Relaxed surfaces of WNbO5 (C2/m)

Miller indices refer to the conventional cell with roughly a = 12.6 Å, b = 3.8 Å, c = 7.9 Å, beta = 90.7°. A slab's termination, or an adsorbate's site, needn't be the most stable one. Unless it was free, the lattice is the bulk crystal's, which may come from another functional.

A (001) slab with OH added as an adsorbate (1 H, 4 Nb, 21 O and 4 W atoms, net moment 1 μB), relaxed in r2SCAN+U with the first 12 atoms held:
30
Lattice="1.9402 6.3463 0 -7.7609 0 0 0 0 22.6959" pbc="T T F"
O -5.821 4.498 5.996
O -1.938 4.5 5.995
W -5.822 4.466 7.678
W -1.942 4.466 7.677
O -3.881 0.122 7.96
O -0.003 0.122 7.961
O -3.882 4.008 8.031
O -0.002 4.008 8.031
O -5.823 2.388 8.051
O -1.943 2.388 8.05
Nb -3.882 1.891 8.496
Nb -0.002 1.891 8.496
O -1.94 4.551 9.913
O -5.806 4.448 10.083
O -3.842 1.771 10.247
O -0.065 1.867 10.232
Nb -1.957 4.457 11.657
Nb -5.85 4.502 11.895
O -3.852 3.892 12.015
O -0.107 0.069 12.116
O -5.906 2.185 12.075
O -0.045 3.931 12.064
O -1.9 2.315 12.208
O -1.969 6.209 12.223
W -3.9 1.879 12.453
W 0.007 1.877 12.454
O -5.753 4.332 13.823
O -3.954 1.883 14.137
O 0.051 1.887 14.144
H -5.546 3.805 14.597

A (001) slab with O2H added as an adsorbate (1 H, 4 Nb, 22 O and 4 W atoms, net moment 1 μB), relaxed in r2SCAN+U with the first 12 atoms held:
31
Lattice="1.9402 6.3463 0 -7.7609 0 0 0 0 22.6959" pbc="T T F"
O -5.821 4.498 5.996
O -1.938 4.5 5.995
W -5.822 4.466 7.678
W -1.942 4.466 7.677
O -3.881 0.122 7.96
O -0.003 0.122 7.961
O -3.882 4.008 8.031
O -0.002 4.008 8.031
O -5.823 2.388 8.051
O -1.943 2.388 8.05
Nb -3.882 1.891 8.496
Nb -0.002 1.891 8.496
O -1.958 4.525 9.93
O -5.825 4.501 9.994
O -3.857 1.801 10.242
O -0.013 1.84 10.246
Nb -1.961 4.453 11.68
Nb -5.83 4.472 11.758
O -5.818 2.31 12.116
O -3.876 3.935 12.125
O -0.028 3.952 12.103
O -1.936 2.325 12.185
O -1.944 6.212 12.221
O -5.826 6.281 12.177
W -3.887 1.873 12.495
W 0.006 1.894 12.462
O -3.921 1.832 14.18
O 0.104 1.942 14.17
O -5.719 4.527 14.189
H -6.679 3.04 14.841
O -6.125 3.802 15.206

A (001) slab with O2H added as an adsorbate (1 H, 4 Nb, 22 O and 4 W atoms, net moment 1 μB), relaxed in r2SCAN+U with the first 12 atoms held:
31
Lattice="1.9402 6.3463 0 -7.7609 0 0 0 0 22.6959" pbc="T T F"
O -5.821 4.498 5.996
O -1.938 4.5 5.995
W -5.822 4.466 7.678
W -1.942 4.466 7.677
O -3.881 0.122 7.96
O -0.003 0.122 7.961
O -3.882 4.008 8.031
O -0.002 4.008 8.031
O -5.823 2.388 8.051
O -1.943 2.388 8.05
Nb -3.882 1.891 8.496
Nb -0.002 1.891 8.496
O -1.939 4.49 9.934
O -5.798 4.473 10.072
O -3.889 1.735 10.241
O -0.039 1.912 10.234
Nb -2.027 4.395 11.677
Nb -5.955 4.339 11.857
O -0.299 0.007 11.959
O -3.906 3.787 11.973
O -5.976 2.178 12.154
O -1.961 2.241 12.208
O -0.108 3.862 12.185
O -2.024 6.154 12.199
W -0.104 1.727 12.448
W -3.958 1.81 12.474
O -5.509 4.675 13.753
O -0.065 1.627 14.14
O -3.962 1.796 14.156
O -4.354 5.39 14.16
H -4.716 5.932 14.878

A (001) slab with O2H added as an adsorbate (1 H, 4 Nb, 22 O and 4 W atoms, net moment 1 μB), relaxed in r2SCAN+U with the first 12 atoms held:
31
Lattice="1.9402 6.3463 0 -7.7609 0 0 0 0 22.6959" pbc="T T F"
O -5.821 4.498 5.996
O -1.938 4.5 5.995
W -5.822 4.466 7.678
W -1.942 4.466 7.677
O -3.881 0.122 7.96
O -0.003 0.122 7.961
O -3.882 4.008 8.031
O -0.002 4.008 8.031
O -5.823 2.388 8.051
O -1.943 2.388 8.05
Nb -3.882 1.891 8.496
Nb -0.002 1.891 8.496
O -1.935 4.5 9.907
O -3.857 1.784 10.249
O 0.002 1.853 10.226
O -5.851 4.495 10.163
Nb -1.843 4.397 11.651
Nb -5.694 4.447 11.943
O -7.331 0.084 11.981
O 0.01 3.817 11.977
O -3.724 3.831 12.126
O -1.794 2.151 12.174
O -5.765 2.329 12.235
O -1.841 6.151 12.194
W 0.113 1.805 12.43
W -3.776 1.805 12.501
O 1.186 4.809 13.713
O 0.072 1.638 14.124
O -3.804 1.734 14.18
O -5.242 5 14.226
H -5.239 5.958 14.421

A (001) slab (4 Nb, 20 O and 4 W atoms), relaxed in r2SCAN+U with the first 12 atoms held:
28
Lattice="1.9402 6.3463 0 -7.7609 0 0 0 0 22.6959" pbc="T T F"
O -5.821 4.498 5.996
O -1.938 4.5 5.995
W -5.822 4.466 7.678
W -1.942 4.466 7.677
O -3.881 0.122 7.96
O -0.003 0.122 7.961
O -3.882 4.008 8.031
O -0.002 4.008 8.031
O -5.823 2.388 8.051
O -1.943 2.388 8.05
Nb -3.882 1.891 8.496
Nb -0.002 1.891 8.496
O -5.823 4.523 9.95
O -1.944 4.53 9.95
O -3.884 1.819 10.244
O -0.003 1.822 10.245
Nb -5.824 4.458 11.699
Nb -1.943 4.459 11.699
O -3.884 3.961 12.144
O -0.003 3.96 12.143
O -5.824 2.341 12.166
O -1.945 2.342 12.163
O -5.823 6.226 12.234
O -1.943 6.227 12.236
W -3.885 1.883 12.519
W -0.005 1.882 12.517
O -3.882 1.848 14.201
O -0.01 1.847 14.198
